Relaxed structures: R-3m Y2C(0001) on Fm-3m TaN(100)

5 cells of Y2C(0001) on 6 of TaN(100), with [10-10] along [011]; the film is strained by +3.1% and −0.8% in the plane and −0.6% along its normal. The learned potential PET-MAD placed the film on the substrate, for up to three pairs of terminations. DFT then relaxed up to 6 Å on each side of the interface, with the rest of the substrate held and the rest of the film rigid, and the same atoms of each slab alone.

The interface (10 C, 36 N, 36 Ta and 20 Y atoms), relaxed in r2SCAN+rVV10:
102
Lattice="-6.2063 0 0 -3.1032 -9.3095 0 0 0 35.84" pbc="T T F"
N -6.484 -6.307 6.575
N -3.381 -6.307 6.575
N -6.484 -3.204 6.575
N -3.381 -3.204 6.575
N -3.381 -0.101 6.575
N -0.277 -0.101 6.575
Ta -8.037 -7.862 6.937
Ta -4.934 -7.862 6.937
Ta -4.934 -4.759 6.937
Ta -1.831 -4.759 6.937
Ta -4.934 -1.655 6.937
Ta -1.831 -1.655 6.937
Ta -6.444 -6.285 8.862
Ta -3.341 -6.285 8.862
Ta -6.444 -3.182 8.862
Ta -3.341 -3.182 8.862
Ta -3.341 -0.079 8.862
Ta -0.238 -0.079 8.862
N -7.995 -7.833 9.113
N -4.892 -7.833 9.113
N -4.892 -4.73 9.113
N -1.789 -4.73 9.113
N -4.892 -1.627 9.113
N -1.789 -1.627 9.113
N -6.507 -6.299 11.117
N -3.404 -6.299 11.117
N -6.507 -3.196 11.117
N -3.404 -3.196 11.117
N -3.404 -0.093 11.117
N -0.301 -0.093 11.117
Ta -8.05 -7.848 11.328
Ta -4.947 -7.848 11.328
Ta -4.947 -4.745 11.328
Ta -1.844 -4.745 11.328
Ta -4.947 -1.641 11.328
Ta -1.844 -1.641 11.328
Ta -6.208 -9.16 13.305
Ta -3.102 -9.162 13.307
Ta -6.203 -6.065 13.296
Ta -3.098 -6.069 13.295
Ta -3.106 -2.957 13.288
Ta -6.216 -2.943 13.298
N -7.77 -7.621 13.636
N -4.671 -7.62 13.633
N -4.668 -4.513 13.554
N -1.559 -4.511 13.568
N -4.673 -1.407 13.628
N -1.572 -1.409 13.63
N -6.264 -9.219 15.649
N -6.289 -6.056 15.564
N -3.189 -6.094 15.565
N -6.275 -3.063 15.565
N -3.187 -3.045 15.555
N -3.164 -9.221 15.656
Ta -7.808 -7.636 15.837
Ta -4.726 -7.619 15.842
Ta -4.744 -4.575 15.786
Ta -1.687 -4.563 15.775
Ta -4.713 -1.519 15.836
Ta -1.613 -1.496 15.837
Ta -6.271 -9.207 17.828
Ta -3.156 -9.165 17.824
Ta -6.313 -6.259 17.834
Ta -3.045 -6.216 17.793
Ta -3.063 -2.868 17.783
Ta -6.33 -2.841 17.827
N -4.705 -4.55 17.862
N -1.563 -4.545 17.952
N -7.806 -7.742 18.234
N -4.687 -7.628 18.211
N -4.693 -1.458 18.194
N -1.599 -1.332 18.198
Y -1.548 -4.525 20.427
Y -4.676 -6.409 20.617
Y -4.684 -2.604 20.605
Y -1.567 -0.891 20.635
Y -7.771 -8.15 20.658
C -5.682 -8.254 22.008
C -2.601 -6.39 22.026
C -5.639 -4.517 21.953
C -2.601 -2.642 22.022
C -5.683 -0.777 21.994
Y -6.701 -2.696 23.249
Y -3.612 -8.25 23.293
Y -6.698 -6.34 23.256
Y -3.588 -4.511 23.254
Y -3.608 -0.788 23.292
Y -5.694 -8.288 26.668
Y -2.59 -6.426 26.668
Y -5.694 -4.564 26.668
Y -2.59 -2.702 26.668
Y -5.694 -0.84 26.668
C -3.629 -8.287 28.051
C -6.732 -6.426 28.051
C -3.629 -4.564 28.051
C -6.732 -2.702 28.051
C -3.629 -0.84 28.051
Y -7.761 -8.29 29.321
Y -4.658 -6.428 29.321
Y -1.555 -4.566 29.321
Y -4.658 -2.704 29.321
Y -1.555 -0.842 29.321

The strained slab of R-3m Y2C(0001) alone (10 C and 20 Y atoms), relaxed in r2SCAN+rVV10:
30
Lattice="-6.2063 0 0 -3.1032 -9.3095 0 0 0 22.4" pbc="T T F"
Y -7.968 -8.424 6.937
Y -4.865 -6.562 6.937
Y -1.762 -4.7 6.937
Y -4.865 -2.838 6.937
Y -1.762 -0.976 6.937
C -5.888 -8.421 8.123
C -2.785 -6.559 8.123
C -5.888 -4.697 8.123
C -2.785 -2.836 8.123
C -5.888 -0.974 8.123
Y -3.83 -8.428 9.582
Y -6.933 -6.566 9.582
Y -3.83 -4.704 9.582
Y -6.933 -2.842 9.582
Y -3.83 -0.98 9.582
Y -5.934 -8.452 12.882
Y -2.831 -6.59 12.882
Y -5.934 -4.729 12.882
Y -2.831 -2.867 12.882
Y -5.934 -1.005 12.882
C -3.869 -8.452 14.265
C -6.973 -6.59 14.265
C -3.869 -4.728 14.265
C -6.973 -2.866 14.265
C -3.869 -1.005 14.265
Y -8.001 -8.454 15.535
Y -4.898 -6.592 15.535
Y -1.795 -4.73 15.535
Y -4.898 -2.868 15.535
Y -1.795 -1.006 15.535
